Relaxed surfaces of YCu3O4 (Pm-3n)

Miller indices refer to the conventional cell with roughly a = 5.6 Å. A slab's termination, or an adsorbate's site, needn't be the most stable one. Unless it was free, the lattice is the bulk crystal's, which may come from another functional.

A (110) slab with CO2H added as an adsorbate (1 C, 36 Cu, 1 H, 50 O and 12 Y atoms, net moment 0.5 μB), relaxed in r2SCAN with the first 48 atoms held:
100
Lattice="7.9094 0 0 -0.0126 11.1899 0 0 0 26.1976" pbc="T T F"
Cu 5.926 1.397 5.699
O 7.047 2.797 5.653
Cu 5.923 4.195 5.703
O 4.799 5.592 5.652
Cu 5.92 6.992 5.7
O 7.039 8.392 5.653
Cu 5.916 9.79 5.703
O 4.792 11.187 5.652
Y 3.694 0.003 7.438
Y 0.245 2.794 7.441
O 1.963 4.2 7.438
Y 3.687 5.598 7.438
Y 0.239 8.389 7.442
O 1.957 9.795 7.438
O 1.968 1.396 7.461
O 1.962 6.991 7.461
Cu 3.008 2.804 8.359
Cu 0.92 5.59 8.354
Cu 3.001 8.399 8.359
Cu 0.914 11.185 8.354
O 4.035 1.416 9.285
Cu 5.925 1.394 9.261
O 7.814 1.379 9.283
O 4.037 4.186 9.277
Cu 5.923 4.198 9.253
O 7.81 4.21 9.277
O 4.028 7.011 9.285
Cu 5.918 6.989 9.261
O 7.808 6.974 9.283
O 4.03 9.781 9.277
Cu 5.917 9.793 9.253
O 7.804 9.805 9.277
Cu 2.972 0 10.358
Cu 0.988 2.803 10.358
Cu 2.966 5.595 10.358
Cu 0.982 8.398 10.358
Y 0 0 11.349
O 1.977 1.4 11.349
Y 3.952 2.797 11.349
O 1.974 4.201 11.332
O 5.926 4.195 11.349
Y -0.006 5.595 11.349
O 1.971 6.995 11.349
Y 3.945 8.392 11.349
O 1.967 9.796 11.332
O 5.92 9.79 11.349
O 5.929 1.394 11.366
O 5.923 6.989 11.366
Cu 6.914 2.798 12.339
Cu 4.929 5.588 12.326
Cu 6.902 8.393 12.343
Cu 4.921 11.18 12.341
O 0.026 4.222 13.246
O 0.015 9.808 13.242
O 0.042 1.392 13.26
O 3.922 1.422 13.269
Cu 1.959 4.201 13.348
O 3.901 4.192 13.285
O 0.029 6.991 13.287
O 3.913 7.013 13.258
Cu 1.953 9.793 13.348
O 3.89 9.772 13.263
Cu 1.985 1.396 13.364
Cu 1.979 6.998 13.366
Cu 6.929 0.008 14.2
Cu 4.952 2.777 14.21
Cu 6.907 5.615 14.217
Cu 4.919 8.388 14.223
O 5.945 4.189 15.05
O 5.935 1.386 15.097
O 5.854 6.986 15.144
O 5.925 9.799 15.059
O 1.99 4.178 15.349
Y 3.938 5.53 15.347
O 1.936 9.774 15.342
O 1.972 1.373 15.38
O 2.036 6.965 15.4
Y 0.068 2.783 15.455
Y 0.017 8.367 15.453
Y 3.87 11.175 15.455
Cu 3.016 8.383 16.347
Cu 3.111 2.788 16.359
Cu 0.914 5.562 16.383
Cu 0.823 11.169 16.381
O 4.117 1.4 17.107
Cu 5.931 1.378 17.126
O 7.746 1.375 17.111
O 4.122 4.218 17.061
Cu 5.954 4.218 17.134
O 7.772 4.189 17.108
O 7.818 6.95 17.096
O 4.077 9.715 17.07
Cu 5.902 9.755 17.115
O 7.72 9.771 17.106
Cu 6.04 6.884 17.308
O 4.125 6.938 17.368
O 2.392 6.379 18.593
C 3.724 6.471 18.56
H 2.127 6.032 19.456
O 4.484 6.201 19.452

A (110) slab with CO2H added as an adsorbate (1 C, 36 Cu, 1 H, 50 O and 12 Y atoms, net moment 0.6 μB), relaxed in r2SCAN with the first 48 atoms held:
100
Lattice="7.9094 0 0 -0.0126 11.1899 0 0 0 26.1976" pbc="T T F"
Cu 5.926 1.397 5.699
O 7.047 2.797 5.653
Cu 5.923 4.195 5.703
O 4.799 5.592 5.652
Cu 5.92 6.992 5.7
O 7.039 8.392 5.653
Cu 5.916 9.79 5.703
O 4.792 11.187 5.652
Y 3.694 0.003 7.438
Y 0.245 2.794 7.441
O 1.963 4.2 7.438
Y 3.687 5.598 7.438
Y 0.239 8.389 7.442
O 1.957 9.795 7.438
O 1.968 1.396 7.461
O 1.962 6.991 7.461
Cu 3.008 2.804 8.359
Cu 0.92 5.59 8.354
Cu 3.001 8.399 8.359
Cu 0.914 11.185 8.354
O 4.035 1.416 9.285
Cu 5.925 1.394 9.261
O 7.814 1.379 9.283
O 4.037 4.186 9.277
Cu 5.923 4.198 9.253
O 7.81 4.21 9.277
O 4.028 7.011 9.285
Cu 5.918 6.989 9.261
O 7.808 6.974 9.283
O 4.03 9.781 9.277
Cu 5.917 9.793 9.253
O 7.804 9.805 9.277
Cu 2.972 0 10.358
Cu 0.988 2.803 10.358
Cu 2.966 5.595 10.358
Cu 0.982 8.398 10.358
Y 0 0 11.349
O 1.977 1.4 11.349
Y 3.952 2.797 11.349
O 1.974 4.201 11.332
O 5.926 4.195 11.349
Y -0.006 5.595 11.349
O 1.971 6.995 11.349
Y 3.945 8.392 11.349
O 1.967 9.796 11.332
O 5.92 9.79 11.349
O 5.929 1.394 11.366
O 5.923 6.989 11.366
Cu 6.906 2.798 12.322
Cu 4.924 5.59 12.345
Cu 6.907 8.398 12.345
Cu 4.926 11.185 12.339
O 0.044 1.397 13.233
Cu 1.984 1.396 13.324
O 3.927 1.428 13.267
O 0.006 4.202 13.268
Cu 1.949 4.207 13.345
O 3.884 4.179 13.265
O 0.036 6.992 13.259
O 3.92 7.03 13.278
O 0.03 9.823 13.265
Cu 1.985 9.815 13.347
O 3.916 9.785 13.254
Cu 1.981 7 13.363
Cu 6.935 0.032 14.21
Cu 4.94 2.807 14.221
Cu 6.906 5.632 14.204
Cu 4.936 8.416 14.231
O 5.961 1.42 15.119
O 5.895 4.242 15.062
O 5.929 7.026 15.107
O 5.948 9.826 15.087
O 1.938 1.393 15.272
O 1.9 4.205 15.332
O 2.042 9.783 15.327
Y 7.843 2.813 15.39
Y 3.858 5.607 15.447
O 1.961 6.984 15.38
Y 4.002 0.102 15.505
Y 0.092 8.378 15.455
Cu 2.942 2.828 16.325
Cu 1.016 11.143 16.293
Cu 0.799 5.563 16.374
Cu 3.143 8.417 16.371
Cu 5.833 4.112 17.136
O 7.668 4.142 17.085
O 4.013 4.169 17.079
O 4.116 7.008 17.109
Cu 5.926 6.985 17.118
O 7.741 6.972 17.112
O 4.176 9.816 17.105
Cu 5.992 9.819 17.092
O 7.821 9.85 17.064
O 3.724 1.417 17.25
O 0.246 1.448 17.261
Cu 5.297 1.652 18.082
C 0.068 1.518 18.536
H 1.932 1.377 18.771
O 6.86 1.663 19.073
O 1.124 1.433 19.317

A (110) slab (36 Cu, 48 O and 12 Y atoms, net moment 2.3 μB), relaxed in r2SCAN with the first 48 atoms held:
96
Lattice="7.9094 0 0 -0.0126 11.1899 0 0 0 26.1976" pbc="T T F"
Cu 5.926 1.397 5.699
O 7.047 2.797 5.653
Cu 5.923 4.195 5.703
O 4.799 5.592 5.652
Cu 5.92 6.992 5.7
O 7.039 8.392 5.653
Cu 5.916 9.79 5.703
O 4.792 11.187 5.652
Y 3.694 0.003 7.438
Y 0.245 2.794 7.441
O 1.963 4.2 7.438
Y 3.687 5.598 7.438
Y 0.239 8.389 7.442
O 1.957 9.795 7.438
O 1.968 1.396 7.461
O 1.962 6.991 7.461
Cu 3.008 2.804 8.359
Cu 0.92 5.59 8.354
Cu 3.001 8.399 8.359
Cu 0.914 11.185 8.354
O 4.035 1.416 9.285
Cu 5.925 1.394 9.261
O 7.814 1.379 9.283
O 4.037 4.186 9.277
Cu 5.923 4.198 9.253
O 7.81 4.21 9.277
O 4.028 7.011 9.285
Cu 5.918 6.989 9.261
O 7.808 6.974 9.283
O 4.03 9.781 9.277
Cu 5.917 9.793 9.253
O 7.804 9.805 9.277
Cu 2.972 0 10.358
Cu 0.988 2.803 10.358
Cu 2.966 5.595 10.358
Cu 0.982 8.398 10.358
Y 0 0 11.349
O 1.977 1.4 11.349
Y 3.952 2.797 11.349
O 1.974 4.201 11.332
O 5.926 4.195 11.349
Y -0.006 5.595 11.349
O 1.971 6.995 11.349
Y 3.945 8.392 11.349
O 1.967 9.796 11.332
O 5.92 9.79 11.349
O 5.929 1.394 11.366
O 5.923 6.989 11.366
Cu 6.914 2.798 12.338
Cu 4.929 5.587 12.342
Cu 6.908 8.394 12.337
Cu 4.924 11.184 12.343
O 0.042 1.394 13.261
O 3.927 1.425 13.273
O 0.033 4.211 13.25
O 3.902 4.179 13.264
O 0.045 6.989 13.25
O 3.908 7.017 13.262
O 0.019 9.808 13.25
O 3.89 9.777 13.263
Cu 1.986 1.401 13.361
Cu 1.975 4.207 13.36
Cu 1.975 6.992 13.359
Cu 1.955 9.803 13.364
Cu 6.927 0.019 14.218
Cu 4.94 2.809 14.224
Cu 6.922 5.619 14.183
Cu 4.934 8.395 14.193
O 5.935 1.417 15.112
O 5.94 4.228 15.061
O 5.932 7.008 15.051
O 5.912 9.793 15.066
Y 3.879 0.002 15.444
O 1.966 1.401 15.382
Y 0.073 2.81 15.44
O 1.96 4.229 15.367
Y 3.899 5.626 15.45
O 1.962 7.002 15.391
Y 0.042 8.392 15.444
O 1.954 9.803 15.384
Cu 0.847 0.008 16.368
Cu 3.107 2.808 16.368
Cu 0.855 5.61 16.363
Cu 3.09 8.4 16.381
O 4.122 1.414 17.102
Cu 5.931 1.404 17.104
O 7.75 1.394 17.1
O 4.126 4.199 17.082
Cu 5.941 4.244 17.101
O 7.761 4.236 17.091
O 4.122 7.028 17.103
O 7.75 6.98 17.105
O 4.102 9.785 17.098
Cu 5.916 9.789 17.106
O 7.731 9.811 17.096
Cu 5.935 6.996 17.169

A (110) slab with CO2H added as an adsorbate (1 C, 36 Cu, 1 H, 50 O and 12 Y atoms, net moment 0.7 μB), relaxed in r2SCAN with the first 48 atoms held:
100
Lattice="7.9094 0 0 -0.0126 11.1899 0 0 0 26.1976" pbc="T T F"
O 4.116 1.397 6.574
Cu 5.931 1.38 6.567
O 7.751 1.37 6.574
O 4.108 4.164 6.591
Cu 5.923 4.175 6.58
O 7.743 4.195 6.583
O 4.11 6.992 6.574
Cu 5.925 6.975 6.567
O 7.744 6.965 6.574
O 4.102 9.759 6.591
Cu 5.917 9.77 6.58
O 7.736 9.79 6.583
Cu 3.098 2.777 7.319
Cu 0.843 5.583 7.315
Cu 3.092 8.372 7.319
Cu 0.837 11.178 7.315
Y 0.081 2.785 8.24
Y 3.862 5.584 8.245
Y 0.075 8.38 8.24
Y 3.856 11.179 8.245
O 1.967 1.378 8.316
O 1.966 4.186 8.335
O 1.961 6.973 8.316
O 1.96 9.781 8.335
O 5.931 1.397 8.56
O 5.93 4.205 8.584
O 5.924 6.992 8.56
O 5.924 9.8 8.584
Cu 4.948 2.798 9.442
Cu 4.942 8.393 9.442
Cu 6.918 0.003 9.452
Cu 6.912 5.598 9.452
O 0.011 1.387 10.364
Cu 1.98 1.402 10.366
O 3.949 1.412 10.358
O 0 4.183 10.381
Cu 1.968 4.193 10.373
O 3.937 4.208 10.375
O 0.005 6.982 10.364
Cu 1.974 6.997 10.366
O 3.942 7.007 10.358
O -0.006 9.778 10.381
Cu 1.962 9.788 10.373
O 3.931 9.803 10.375
Cu 4.937 0 11.357
Cu 6.915 2.792 11.357
Cu 4.931 5.594 11.357
Cu 6.909 8.387 11.357
O 5.927 1.399 12.257
Y 3.958 2.784 12.336
O 1.983 4.2 12.327
Y 7.899 5.605 12.332
O 5.929 6.987 12.257
O 5.922 9.785 12.278
Y 7.854 0.004 12.363
O 1.95 1.393 12.404
O 5.913 4.185 12.359
O 2.015 6.985 12.385
Y 4.003 8.382 12.354
O 1.97 9.795 12.37
Cu 0.934 2.798 13.326
Cu 3.014 5.586 13.319
Cu 0.953 8.413 13.306
Cu 2.998 11.176 13.33
O 3.932 4.143 14.322
O 7.883 4.235 14.263
O 7.869 7.011 14.332
Cu 5.876 1.345 14.432
O 4.005 1.389 14.396
Cu 5.918 4.246 14.352
O 4.086 6.959 14.441
Cu 5.968 7.016 14.436
O 4.034 9.765 14.42
O 7.796 9.826 14.419
O 7.744 1.409 14.457
Cu 5.918 9.78 14.472
Cu 2.891 2.766 15.271
Cu 0.958 5.578 15.291
Cu 0.871 0.018 15.378
Cu 3.064 8.359 15.352
O 1.896 1.413 16.234
O 1.925 4.165 16.248
O 2.044 6.944 16.192
Y 0.307 8.327 16.2
O 1.96 9.786 16.249
Y 0.054 2.872 16.296
O 5.957 4.389 16.292
Y 3.749 5.433 16.281
Y 3.636 11.182 16.26
Cu 6.514 5.977 16.996
O 6.889 7.593 17.708
Cu 5.78 9.025 17.719
O 4.863 10.558 17.872
Cu 6.089 0.702 17.953
O 7.189 2.108 18.103
O 3.973 5.568 18.48
Cu 6.05 3.22 18.942
C 4.272 5.241 19.659
O 5.04 4.315 20.005
H 3.819 5.822 20.473

A (110) slab with CO2H added as an adsorbate (1 C, 36 Cu, 1 H, 50 O and 12 Y atoms, net moment 0.5 μB), relaxed in r2SCAN with the first 48 atoms held:
100
Lattice="7.9094 0 0 -0.0126 11.1899 0 0 0 26.1976" pbc="T T F"
Cu 5.926 1.397 5.699
O 7.047 2.797 5.653
Cu 5.923 4.195 5.703
O 4.799 5.592 5.652
Cu 5.92 6.992 5.7
O 7.039 8.392 5.653
Cu 5.916 9.79 5.703
O 4.792 11.187 5.652
Y 3.694 0.003 7.438
Y 0.245 2.794 7.441
O 1.963 4.2 7.438
Y 3.687 5.598 7.438
Y 0.239 8.389 7.442
O 1.957 9.795 7.438
O 1.968 1.396 7.461
O 1.962 6.991 7.461
Cu 3.008 2.804 8.359
Cu 0.92 5.59 8.354
Cu 3.001 8.399 8.359
Cu 0.914 11.185 8.354
O 4.035 1.416 9.285
Cu 5.925 1.394 9.261
O 7.814 1.379 9.283
O 4.037 4.186 9.277
Cu 5.923 4.198 9.253
O 7.81 4.21 9.277
O 4.028 7.011 9.285
Cu 5.918 6.989 9.261
O 7.808 6.974 9.283
O 4.03 9.781 9.277
Cu 5.917 9.793 9.253
O 7.804 9.805 9.277
Cu 2.972 0 10.358
Cu 0.988 2.803 10.358
Cu 2.966 5.595 10.358
Cu 0.982 8.398 10.358
Y 0 0 11.349
O 1.977 1.4 11.349
Y 3.952 2.797 11.349
O 1.974 4.201 11.332
O 5.926 4.195 11.349
Y -0.006 5.595 11.349
O 1.971 6.995 11.349
Y 3.945 8.392 11.349
O 1.967 9.796 11.332
O 5.92 9.79 11.349
O 5.929 1.394 11.366
O 5.923 6.989 11.366
Cu 6.907 2.798 12.339
Cu 4.928 5.589 12.34
Cu 6.9 8.393 12.339
Cu 4.934 11.183 12.341
O 0.024 4.216 13.246
O 0.038 6.988 13.25
O 0.026 1.393 13.263
Cu 1.98 1.407 13.346
O 3.935 1.419 13.27
Cu 1.965 4.21 13.35
O 3.897 4.183 13.258
O 3.923 7.03 13.271
O 0 9.805 13.261
Cu 1.958 9.796 13.345
O 3.914 9.778 13.271
Cu 1.983 6.993 13.353
Cu 4.935 2.8 14.244
Cu 6.921 5.615 14.193
Cu 4.93 8.397 14.244
Cu 6.933 0.017 14.261
O 5.93 4.225 15.066
O 5.932 7.001 15.089
O 5.933 1.415 15.189
O 5.925 9.792 15.183
O 1.974 1.407 15.341
O 1.965 9.787 15.34
Y 3.873 0.006 15.393
Y 0.056 2.816 15.431
O 1.963 4.2 15.36
Y 3.875 5.593 15.432
O 1.958 6.973 15.364
Y 0.066 8.368 15.421
Cu 0.878 0.001 16.319
Cu 3.084 2.8 16.325
Cu 3.09 8.376 16.339
Cu 0.843 5.593 16.375
O 4.076 1.418 17.036
O 7.782 1.378 17.039
O 4.088 9.775 17.029
O 7.764 9.809 17.03
O 4.095 4.173 17.075
Cu 5.913 4.217 17.097
O 7.73 4.212 17.095
O 4.107 6.992 17.091
Cu 5.923 6.952 17.116
O 7.741 6.978 17.098
Cu 5.923 9.815 17.119
Cu 5.928 1.359 17.154
O 5.915 1.07 19.048
O 5.923 9.989 19.001
C 5.916 11.118 19.556
H 5.921 11.085 20.655

A (110) slab with CO2H added as an adsorbate (1 C, 36 Cu, 1 H, 50 O and 12 Y atoms, net moment 0.6 μB), relaxed in r2SCAN with the first 48 atoms held:
100
Lattice="7.9094 0 0 -0.0126 11.1899 0 0 0 26.1976" pbc="T T F"
O 4.116 1.397 6.574
Cu 5.931 1.38 6.567
O 7.751 1.37 6.574
O 4.108 4.164 6.591
Cu 5.923 4.175 6.58
O 7.743 4.195 6.583
O 4.11 6.992 6.574
Cu 5.925 6.975 6.567
O 7.744 6.965 6.574
O 4.102 9.759 6.591
Cu 5.917 9.77 6.58
O 7.736 9.79 6.583
Cu 3.098 2.777 7.319
Cu 0.843 5.583 7.315
Cu 3.092 8.372 7.319
Cu 0.837 11.178 7.315
Y 0.081 2.785 8.24
Y 3.862 5.584 8.245
Y 0.075 8.38 8.24
Y 3.856 11.179 8.245
O 1.967 1.378 8.316
O 1.966 4.186 8.335
O 1.961 6.973 8.316
O 1.96 9.781 8.335
O 5.931 1.397 8.56
O 5.93 4.205 8.584
O 5.924 6.992 8.56
O 5.924 9.8 8.584
Cu 4.948 2.798 9.442
Cu 4.942 8.393 9.442
Cu 6.918 0.003 9.452
Cu 6.912 5.598 9.452
O 0.011 1.387 10.364
Cu 1.98 1.402 10.366
O 3.949 1.412 10.358
O 0 4.183 10.381
Cu 1.968 4.193 10.373
O 3.937 4.208 10.375
O 0.005 6.982 10.364
Cu 1.974 6.997 10.366
O 3.942 7.007 10.358
O -0.006 9.778 10.381
Cu 1.962 9.788 10.373
O 3.931 9.803 10.375
Cu 4.937 0 11.357
Cu 6.915 2.792 11.357
Cu 4.931 5.594 11.357
Cu 6.909 8.387 11.357
Y 7.899 0.01 12.339
O 5.938 1.397 12.259
O 5.929 4.189 12.278
O 5.921 6.995 12.258
Y 3.95 8.374 12.324
O 1.96 9.79 12.323
O 2.012 1.386 12.403
Y 4.003 2.786 12.353
O 1.965 4.187 12.366
Y 7.843 5.601 12.361
O 1.928 6.99 12.383
O 5.941 9.787 12.361
Cu 0.947 2.804 13.337
Cu 2.992 5.565 13.292
Cu 0.931 8.395 13.326
Cu 3.02 11.176 13.313
O 3.969 6.96 14.326
O 3.968 9.738 14.261
Cu 5.927 9.725 14.346
O -0.005 9.842 14.33
O 4.105 1.366 14.449
Cu 5.973 1.431 14.429
O 7.846 1.391 14.401
O 4.041 4.149 14.411
O 7.802 4.215 14.426
Cu 5.867 6.948 14.437
Cu 5.918 4.198 14.469
O 7.747 7.012 14.453
Cu 1.042 0.021 15.276
Cu 2.961 8.398 15.277
Cu 3.059 2.764 15.364
Cu 0.855 5.618 15.365
O 2.04 1.368 16.231
O 1.962 4.196 16.249
Y 3.621 5.646 16.195
O 1.889 7.033 16.189
O 1.998 9.819 16.241
Y 0.289 2.796 16.259
Y 0.178 8.539 16.28
O 5.881 9.583 16.288
Y 3.875 11.102 16.294
Cu 5.324 7.993 16.99
Cu 6.057 4.943 17.718
O 4.951 6.376 17.703
O 6.972 3.407 17.875
Cu 5.762 2.071 17.957
O 4.663 0.663 18.104
O 7.875 8.39 18.482
Cu 5.783 10.733 18.94
C 7.561 8.708 19.658
O 6.79 9.633 20.004
H 0.095 8.122 20.474
